Relaxed structures from a DFT study of SiHOC(CH3)(CHC(CH3)(O)) adsorbed on Ru/Si-terminated CsCl-type RuSi(110)

They can include metastable forms and reference structures, such as a clean host or a free molecule. Learned potentials proposed many of the starting structures, and made any amorphous part.

A slab (C5H8O2Ru32Si33), relaxed in rev-vdW-DF2 with the first 32 atoms held:
80
Lattice="10.1525 0 0 -3.3842 9.5719 0 0 0 22.5" pbc="T T F"
Ru 0.846 1.196 6
Si 3.384 1.196 6
Ru 5.922 1.196 6
Si 8.46 1.196 6
Si 0 3.59 6
Ru 2.538 3.59 6
Si 5.076 3.59 6
Ru 7.614 3.59 6
Ru -0.846 5.982 6
Si 1.692 5.982 6
Ru 4.23 5.982 6
Si 6.768 5.982 6
Si -1.692 8.375 6
Ru 0.846 8.375 6
Si 3.384 8.375 6
Ru 5.922 8.375 6
Si 0 0 8.072
Ru 2.538 0 8.072
Si 5.076 0 8.072
Ru 7.614 0 8.072
Ru -0.846 2.393 8.072
Si 1.692 2.393 8.072
Ru 4.23 2.393 8.072
Si 6.768 2.393 8.072
Si -1.692 4.786 8.072
Ru 0.846 4.786 8.072
Si 3.384 4.786 8.072
Ru 5.922 4.786 8.072
Ru -2.538 7.179 8.072
Si 0 7.179 8.072
Ru 2.538 7.179 8.072
Si 5.076 7.179 8.072
Ru 0.891 1.192 10.1
Ru 5.918 1.201 10.087
Ru 2.503 3.611 10.134
Ru 7.621 3.582 10.091
Ru -0.891 5.985 10.106
Ru 4.221 5.982 10.098
Ru 0.857 8.381 10.1
Si 3.421 8.42 10.134
Ru 5.938 8.352 10.092
Si 3.389 1.2 10.195
Si 8.495 1.202 10.198
Si -0.007 3.572 10.154
Si 5.071 3.577 10.169
Si 1.705 5.972 10.213
Si 6.745 5.961 10.191
Si -1.735 8.406 10.238
Si -0.05 7.175 12.018
Ru 7.613 0.026 12.107
Ru -0.781 2.449 12.132
Ru 4.215 2.375 12.129
Ru 5.912 4.73 12.117
Si 6.787 2.387 12.246
Si 3.389 4.758 12.24
Ru 0.81 4.896 12.244
Ru 2.585 7.19 12.156
Si 5.067 7.169 12.205
Ru 7.568 7.193 12.25
Si 1.706 2.379 12.335
Si 8.437 4.799 12.31
Ru -0.807 9.461 12.265
Si 1.705 9.551 12.304
Si -0.006 0.121 12.636
Si 1.392 6.508 14.104
O 6.55 9.358 14.346
C -1.942 7.61 14.417
C -0.717 8.49 14.398
C 6.894 8.07 14.595
O 0.371 7.665 14.785
H -1.756 6.622 14.854
H 4.87 7.453 15.027
H 1.827 0.775 15.195
H 3.601 0.637 15.319
C 2.655 0.085 15.384
H 1.976 5.965 15.371
C 5.891 7.317 15.413
H 6.13 6.247 15.47
H 5.913 7.742 16.433
H -0.828 9.251 16.409

A slab (C5H8O2Ru32Si33), relaxed in rev-vdW-DF2 with the first 32 atoms held:
80
Lattice="10.1525 0 0 -3.3842 9.5719 0 0 0 22.5" pbc="T T F"
Ru 0.846 1.196 6
Si 3.384 1.196 6
Ru 5.922 1.196 6
Si 8.46 1.196 6
Si 0 3.59 6
Ru 2.538 3.59 6
Si 5.076 3.59 6
Ru 7.614 3.59 6
Ru -0.846 5.982 6
Si 1.692 5.982 6
Ru 4.23 5.982 6
Si 6.768 5.982 6
Si -1.692 8.375 6
Ru 0.846 8.375 6
Si 3.384 8.375 6
Ru 5.922 8.375 6
Si 0 0 8.072
Ru 2.538 0 8.072
Si 5.076 0 8.072
Ru 7.614 0 8.072
Ru -0.846 2.393 8.072
Si 1.692 2.393 8.072
Ru 4.23 2.393 8.072
Si 6.768 2.393 8.072
Si -1.692 4.786 8.072
Ru 0.846 4.786 8.072
Si 3.384 4.786 8.072
Ru 5.922 4.786 8.072
Ru -2.538 7.179 8.072
Si 0 7.179 8.072
Ru 2.538 7.179 8.072
Si 5.076 7.179 8.072
Ru 7.62 3.602 10.036
Ru 0.843 1.182 10.149
Ru 5.92 1.153 10.056
Ru 2.55 3.579 10.082
Si 6.75 5.943 10.141
Ru -0.865 5.993 10.104
Ru 4.241 5.965 10.09
Ru 0.832 8.37 10.102
Ru 5.9 8.394 10.124
Si 3.41 1.219 10.15
Si 8.414 1.213 10.223
Si -0.007 3.598 10.174
Si 5.117 3.567 10.21
Si 1.695 5.967 10.162
Si -1.693 8.385 10.226
Si 3.378 8.358 10.186
Ru 4.26 2.377 12.125
Ru 9.205 2.487 12.117
Ru 0.879 4.767 12.112
Ru 5.967 4.785 12.143
Ru 2.548 7.122 12.11
Si 5.073 0.006 12.22
Ru 7.54 0.021 12.211
Si 1.735 2.394 12.217
Si 0.043 7.127 12.204
Ru -2.545 7.209 12.176
Si 5.101 7.19 12.221
Ru -0.812 9.532 12.212
Si 3.409 4.768 12.267
Si -1.667 4.872 12.329
Si -0.006 0.118 12.375
Si 6.758 2.418 12.788
Si -1.739 8.314 14.162
C 9.765 0.394 14.326
H -0.724 2.586 14.394
C 4.933 9.504 14.4
O 7.002 2.031 14.472
C 7.122 0.658 14.577
H 4.861 8.472 14.758
C -0.152 1.784 14.907
H 0.916 2.038 14.867
H 5.006 0.405 14.979
O -2.942 9.068 15.074
H -0.916 7.685 15.247
C 5.981 0.044 15.34
H 2.617 8.518 15.307
H -0.481 1.794 15.961
H 6.079 0.372 16.39

A slab (C5H8O2Ru32Si33), relaxed in rev-vdW-DF2 with the first 32 atoms held:
80
Lattice="10.1525 0 0 -3.3842 9.5719 0 0 0 22.5" pbc="T T F"
Ru 0.846 1.196 6
Si 3.384 1.196 6
Ru 5.922 1.196 6
Si 8.46 1.196 6
Si 0 3.59 6
Ru 2.538 3.59 6
Si 5.076 3.59 6
Ru 7.614 3.59 6
Ru -0.846 5.982 6
Si 1.692 5.982 6
Ru 4.23 5.982 6
Si 6.768 5.982 6
Si -1.692 8.375 6
Ru 0.846 8.375 6
Si 3.384 8.375 6
Ru 5.922 8.375 6
Si 0 0 8.072
Ru 2.538 0 8.072
Si 5.076 0 8.072
Ru 7.614 0 8.072
Ru -0.846 2.393 8.072
Si 1.692 2.393 8.072
Ru 4.23 2.393 8.072
Si 6.768 2.393 8.072
Si -1.692 4.786 8.072
Ru 0.846 4.786 8.072
Si 3.384 4.786 8.072
Ru 5.922 4.786 8.072
Ru -2.538 7.179 8.072
Si 0 7.179 8.072
Ru 2.538 7.179 8.072
Si 5.076 7.179 8.072
Ru 0.894 1.19 10.105
Ru 5.915 1.196 10.077
Si -0.019 3.555 10.137
Ru 2.517 3.607 10.121
Ru 7.613 3.579 10.082
Ru -0.869 5.97 10.104
Ru 4.219 5.994 10.111
Ru 0.839 8.381 10.113
Si 3.415 8.406 10.129
Ru 5.933 8.365 10.102
Si 3.395 1.218 10.198
Si 8.481 1.194 10.193
Si 5.088 3.591 10.166
Si 1.696 5.97 10.214
Si 6.755 5.968 10.173
Si -1.715 8.404 10.239
Ru 7.558 0.008 12.104
Ru -0.817 2.431 12.121
Ru 4.265 2.422 12.121
Ru 5.958 4.79 12.118
Si -0.053 7.158 12.074
Si 6.796 2.413 12.248
Ru 0.833 4.809 12.218
Si 3.429 4.772 12.219
Ru 2.531 7.169 12.188
Ru -2.534 7.254 12.239
Si 1.678 9.559 12.239
Si 1.709 2.386 12.29
Si 5.056 7.169 12.265
Ru -0.805 9.546 12.251
Si -1.681 4.844 12.371
Si 10.019 0.064 12.596
Si 1.51 6.171 14.107
O 6.605 9.178 14.237
C -2.51 8.179 14.291
C -1.241 8.973 14.467
H 1.958 0.413 14.847
O 0.246 7.156 14.818
C 0.005 8.461 14.86
H 2.05 9.074 15.106
H 6.344 6.728 15.228
H 4.232 0.8 15.421
H 2.143 5.626 15.354
H -2.07 6.389 15.439
C 7.328 7.183 15.393
C 1.052 9.299 15.52
H 7.311 7.717 16.363
H 1.08 9.029 16.59

A slab (C5H8O2Ru32Si33), relaxed in rev-vdW-DF2 with the first 32 atoms held:
80
Lattice="10.1525 0 0 -3.3842 9.5719 0 0 0 22.5" pbc="T T F"
Ru 0.846 1.196 6
Si 3.384 1.196 6
Ru 5.922 1.196 6
Si 8.46 1.196 6
Si 0 3.59 6
Ru 2.538 3.59 6
Si 5.076 3.59 6
Ru 7.614 3.59 6
Ru -0.846 5.982 6
Si 1.692 5.982 6
Ru 4.23 5.982 6
Si 6.768 5.982 6
Si -1.692 8.375 6
Ru 0.846 8.375 6
Si 3.384 8.375 6
Ru 5.922 8.375 6
Si 0 0 8.072
Ru 2.538 0 8.072
Si 5.076 0 8.072
Ru 7.614 0 8.072
Ru -0.846 2.393 8.072
Si 1.692 2.393 8.072
Ru 4.23 2.393 8.072
Si 6.768 2.393 8.072
Si -1.692 4.786 8.072
Ru 0.846 4.786 8.072
Si 3.384 4.786 8.072
Ru 5.922 4.786 8.072
Ru -2.538 7.179 8.072
Si 0 7.179 8.072
Ru 2.538 7.179 8.072
Si 5.076 7.179 8.072
Ru 4.225 5.947 10.042
Ru 5.946 1.164 10.107
Ru 2.533 3.568 10.075
Ru 7.603 3.583 10.065
Ru -0.878 5.989 10.098
Si 1.709 5.972 10.15
Ru 0.846 8.378 10.094
Ru 5.918 8.405 10.072
Ru 0.861 1.176 10.151
Si 3.401 1.209 10.154
Si 8.459 1.184 10.216
Si 0.004 3.602 10.17
Si 5.074 3.589 10.178
Si 6.718 5.962 10.152
Si -1.699 8.385 10.225
Si 3.429 8.361 10.215
Ru 4.216 2.382 12.11
Ru 9.258 2.496 12.107
Ru 0.888 4.803 12.105
Ru 5.931 4.794 12.126
Ru 2.594 7.129 12.092
Ru 7.561 0.045 12.246
Si 1.712 2.401 12.208
Si 6.743 2.415 12.205
Si 0.07 7.143 12.194
Ru 7.563 7.203 12.162
Ru -0.807 9.495 12.222
Si 3.43 4.805 12.291
Si -1.643 4.898 12.327
Si 1.678 9.56 12.276
Si -0.019 0.097 12.433
Si 5.113 7.109 12.776
Si -1.74 8.223 14.163
C 9.814 0.339 14.385
C 8.305 0.108 14.53
H -0.618 2.521 14.497
O 4.904 7.288 14.497
C 4.31 8.46 14.792
H 7.759 0.968 14.932
H 1.044 1.958 14.858
C -0.021 1.713 14.971
H 2.35 7.614 15.027
O -2.92 8.97 15.103
H -0.909 7.556 15.22
C 3.017 8.335 15.527
H 2.506 9.3 15.638
H -0.269 1.706 16.048
H 3.238 7.929 16.53

A slab (C5H8O2Ru32Si33), relaxed in rev-vdW-DF2 with the first 32 atoms held:
80
Lattice="10.1525 0 0 -3.3842 9.5719 0 0 0 22.5" pbc="T T F"
Ru 0.846 1.196 6
Si 3.384 1.196 6
Ru 5.922 1.196 6
Si 8.46 1.196 6
Si 0 3.59 6
Ru 2.538 3.59 6
Si 5.076 3.59 6
Ru 7.614 3.59 6
Ru -0.846 5.982 6
Si 1.692 5.982 6
Ru 4.23 5.982 6
Si 6.768 5.982 6
Si -1.692 8.375 6
Ru 0.846 8.375 6
Si 3.384 8.375 6
Ru 5.922 8.375 6
Si 0 0 8.072
Ru 2.538 0 8.072
Si 5.076 0 8.072
Ru 7.614 0 8.072
Ru -0.846 2.393 8.072
Si 1.692 2.393 8.072
Ru 4.23 2.393 8.072
Si 6.768 2.393 8.072
Si -1.692 4.786 8.072
Ru 0.846 4.786 8.072
Si 3.384 4.786 8.072
Ru 5.922 4.786 8.072
Ru -2.538 7.179 8.072
Si 0 7.179 8.072
Ru 2.538 7.179 8.072
Si 5.076 7.179 8.072
Ru 0.838 1.217 10.117
Ru 5.967 1.157 10.138
Ru 2.542 3.584 10.081
Ru 7.643 3.564 10.109
Si 6.749 5.936 10.143
Ru -0.869 5.992 10.102
Ru 4.237 5.985 10.085
Ru 0.818 8.407 10.126
Ru 5.902 8.383 10.127
Si 3.4 1.224 10.153
Si 8.457 1.202 10.214
Si 0.008 3.608 10.2
Si 5.062 3.591 10.18
Si 1.699 5.981 10.159
Si -1.678 8.377 10.216
Si 3.378 8.368 10.214
Si 10.131 0.042 12.087
Ru 4.216 2.366 12.118
Ru 0.888 4.814 12.115
Ru 5.922 4.771 12.114
Ru 2.532 7.15 12.122
Ru -0.848 2.426 12.204
Si 6.708 2.408 12.169
Si 5.078 7.149 12.202
Ru -2.534 7.186 12.182
Ru -0.919 9.57 12.237
Ru 7.655 0.006 12.295
Si 1.713 2.421 12.279
Si 3.392 4.772 12.345
Si -1.667 4.852 12.268
Si 0.029 7.154 12.258
Si 1.649 9.533 12.298
Si -1.975 8.446 14.126
O 9.246 2.261 14.424
C 7.877 0.29 14.659
C 8.155 1.725 14.756
C 5.486 8.884 14.907
O 6.766 9.182 14.901
H 5.736 6.749 14.982
H 3.493 9.566 14.988
H 7.182 3.614 15.108
H 6.094 2.189 15.297
H 4.053 7.302 15.283
C 7.114 2.57 15.446
C 5.114 7.536 15.439
H -1.223 8.079 15.373
H 7.337 2.54 16.527
H 5.333 7.538 16.521
